Relaxed structures: K2HgSiTe4

A uniaxial stress strained K2HgSiTe4 along [001]. Positive strain is tensile. Indices refer to the conventional cell of the ordered crystal (I-42m). The atoms and the rest of the lattice relaxed, so that the only stress is the imposed one.

K2HgSiTe4 (I-42m), relaxed in PBEsol (VASP):
{"group": "I-42m", "cell": {"a": 8.465, "c": 7.154}, "sites": [["Hg", "2a", 0, 0, 0], ["K", "4c", 0, 0.5, 0], ["Si", "2b", 0, 0, 0.5], ["Te", "8i", 0.169, 0.169, 0.7175]]}

K2HgSiTe4 (I-42m), relaxed in PBE0 (VASP):
{"group": "I-42m", "cell": {"a": 8.638, "c": 7.255}, "sites": [["Hg", "2a", 0, 0, 0], ["K", "4c", 0, 0.5, 0], ["Si", "2b", 0, 0, 0.5], ["Te", "8i", 0.1635, 0.1635, 0.7151]]}

K2HgSiTe4 (I-42m), -0.75% uniaxial strain along [001], relaxed in HSE06 (VASP):
{"group": "I-42m", "cell": {"a": 8.675, "c": 7.217}, "sites": [["Hg", "2a", 0, 0, 0], ["K", "4c", 0, 0.5, 0], ["Si", "2b", 0, 0, 0.5], ["Te", "8i", 0.1634, 0.1634, 0.715]]}

K2HgSiTe4 (I-42m), -0.75% uniaxial strain along [001], relaxed in PBEsol (VASP):
{"group": "I-42m", "cell": {"a": 8.478, "c": 7.101}, "sites": [["Hg", "2a", 0, 0, 0], ["K", "4c", 0, 0.5, 0], ["Si", "2b", 0, 0, 0.5], ["Te", "8i", 0.1694, 0.1694, 0.7176]]}

K2HgSiTe4 (I-42m), -0.75% uniaxial strain along [001], relaxed in r2SCAN (VASP):
{"group": "I-42m", "cell": {"a": 8.633, "c": 7.224}, "sites": [["Hg", "2a", 0, 0, 0], ["K", "4c", 0, 0.5, 0], ["Si", "2b", 0, 0, 0.5], ["Te", "8i", 0.1654, 0.1654, 0.7152]]}

K2HgSiTe4 (I-42m), -0.75% uniaxial strain along [001], relaxed in PBE0 (VASP):
{"group": "I-42m", "cell": {"a": 8.649, "c": 7.201}, "sites": [["Hg", "2a", 0, 0, 0], ["K", "4c", 0, 0.5, 0], ["Si", "2b", 0, 0, 0.5], ["Te", "8i", 0.1639, 0.1639, 0.7152]]}

K2HgSiTe4 (I-42m), +0.75% uniaxial strain along [001], relaxed in HSE06 (VASP):
{"group": "I-42m", "cell": {"a": 8.653, "c": 7.326}, "sites": [["Hg", "2a", 0, 0, 0], ["K", "4c", 0, 0.5, 0], ["Si", "2b", 0, 0, 0.5], ["Te", "8i", 0.1626, 0.1626, 0.7147]]}

K2HgSiTe4 (I-42m), +0.75% uniaxial strain along [001], relaxed in PBEsol (VASP):
{"group": "I-42m", "cell": {"a": 8.452, "c": 7.208}, "sites": [["Hg", "2a", 0, 0, 0], ["K", "4c", 0, 0.5, 0], ["Si", "2b", 0, 0, 0.5], ["Te", "8i", 0.1686, 0.1686, 0.7174]]}

K2HgSiTe4 (I-42m), +0.75% uniaxial strain along [001], relaxed in r2SCAN (VASP):
{"group": "I-42m", "cell": {"a": 8.608, "c": 7.333}, "sites": [["Hg", "2a", 0, 0, 0], ["K", "4c", 0, 0.5, 0], ["Si", "2b", 0, 0, 0.5], ["Te", "8i", 0.1647, 0.1647, 0.7149]]}

K2HgSiTe4 (I-42m), +0.75% uniaxial strain along [001], relaxed in PBE0 (VASP):
{"group": "I-42m", "cell": {"a": 8.627, "c": 7.31}, "sites": [["Hg", "2a", 0, 0, 0], ["K", "4c", 0, 0.5, 0], ["Si", "2b", 0, 0, 0.5], ["Te", "8i", 0.1631, 0.1631, 0.7149]]}

K2HgSiTe4 (I-42m), +1.5% uniaxial strain along [001], relaxed in HSE06 (VASP):
{"group": "I-42m", "cell": {"a": 8.642, "c": 7.381}, "sites": [["Hg", "2a", 0, 0, 0], ["K", "4c", 0, 0.5, 0], ["Si", "2b", 0, 0, 0.5], ["Te", "8i", 0.1622, 0.1622, 0.7145]]}

K2HgSiTe4 (I-42m), +1.5% uniaxial strain along [001], relaxed in PBEsol (VASP):
{"group": "I-42m", "cell": {"a": 8.44, "c": 7.262}, "sites": [["Hg", "2a", 0, 0, 0], ["K", "4c", 0, 0.5, 0], ["Si", "2b", 0, 0, 0.5], ["Te", "8i", 0.1682, 0.1682, 0.7172]]}

K2HgSiTe4 (I-42m), +1.5% uniaxial strain along [001], relaxed in r2SCAN (VASP):
{"group": "I-42m", "cell": {"a": 8.596, "c": 7.388}, "sites": [["Hg", "2a", 0, 0, 0], ["K", "4c", 0, 0.5, 0], ["Si", "2b", 0, 0, 0.5], ["Te", "8i", 0.1644, 0.1644, 0.7147]]}

K2HgSiTe4 (I-42m), +1.5% uniaxial strain along [001], relaxed in PBE0 (VASP):
{"group": "I-42m", "cell": {"a": 8.617, "c": 7.364}, "sites": [["Hg", "2a", 0, 0, 0], ["K", "4c", 0, 0.5, 0], ["Si", "2b", 0, 0, 0.5], ["Te", "8i", 0.1627, 0.1627, 0.7148]]}

K2HgSiTe4 (I-42m), +1.5% uniaxial strain along [001], other dimensions held, relaxed in HSE06 (VASP):
{"group": "I-42m", "cell": {"a": 8.664, "c": 7.381}, "sites": [["Hg", "2a", 0, 0, 0], ["K", "4c", 0, 0.5, 0], ["Si", "2b", 0, 0, 0.5], ["Te", "8i", 0.1619, 0.1619, 0.7145]]}

K2HgSiTe4 (I-42m), +1.5% uniaxial strain along [001], other dimensions held, relaxed in PBEsol (VASP):
{"group": "I-42m", "cell": {"a": 8.465, "c": 7.262}, "sites": [["Hg", "2a", 0, 0, 0], ["K", "4c", 0, 0.5, 0], ["Si", "2b", 0, 0, 0.5], ["Te", "8i", 0.1678, 0.1678, 0.7171]]}

K2HgSiTe4 (I-42m), +1.5% uniaxial strain along [001], other dimensions held, relaxed in r2SCAN (VASP):
{"group": "I-42m", "cell": {"a": 8.62, "c": 7.388}, "sites": [["Hg", "2a", 0, 0, 0], ["K", "4c", 0, 0.5, 0], ["Si", "2b", 0, 0, 0.5], ["Te", "8i", 0.164, 0.164, 0.7146]]}

K2HgSiTe4 (I-42m), +1.5% uniaxial strain along [001], other dimensions held, relaxed in PBE0 (VASP):
{"group": "I-42m", "cell": {"a": 8.637, "c": 7.364}, "sites": [["Hg", "2a", 0, 0, 0], ["K", "4c", 0, 0.5, 0], ["Si", "2b", 0, 0, 0.5], ["Te", "8i", 0.1624, 0.1624, 0.7148]]}
